Relaxed crystal structures

Cs2RbCl3 (P-3m1), relaxed in r2SCAN+rVV10:
{"group": "P-3m1", "cell": {"a": 5.69, "c": 6.993}, "sites": [["Rb", "1a", 0, 0, 0], ["Cs", "2d", "1/3", "2/3", 0.3339], ["Cl", "1b", 0, 0, 0.5], ["Cl", "2d", "1/3", "2/3", 0.8417]]}

Cs2RbCl3 (P-3m1), relaxed in r2SCAN+rVV10:
{"group": "P-3m1", "cell": {"a": 4.791, "c": 11.843}, "sites": [["Rb", "1a", 0, 0, 0], ["Cs", "2d", "1/3", "2/3", 0.6738], ["Cl", "1b", 0, 0, 0.5], ["Cl", "2d", "1/3", "2/3", 0.1522]]}

Cs2RbCl3 (Immm), relaxed in r2SCAN+rVV10:
{"group": "Immm", "cell": {"a": 4.785, "b": 14.476, "c": 6.814}, "sites": [["Rb", "2a", 0, 0, 0], ["Cs", "4g", 0, 0.3309, 0], ["Cl", "2c", 0.5, 0.5, 0], ["Cl", "4h", 0, 0.3438, 0.5]]}

Cs2RbCl3 (P4/mmm), relaxed in r2SCAN+rVV10:
{"group": "P4/mmm", "cell": {"a": 4.018, "c": 12.086}, "sites": [["Rb", "1a", 0, 0, 0], ["Cs", "2g", 0, 0, 0.3292], ["Cl", "1d", 0.5, 0.5, 0.5], ["Cl", "2h", 0.5, 0.5, 0.157]]}

Cs2RbCl3 (Cmmm), relaxed in r2SCAN+rVV10:
{"group": "Cmmm", "cell": {"a": 5.715, "b": 17.022, "c": 4.024}, "sites": [["Rb", "2a", 0, 0, 0], ["Cs", "4i", 0, 0.3334, 0], ["Cl", "2c", 0.5, 0, 0.5], ["Cl", "4j", 0, 0.1609, 0.5]]}
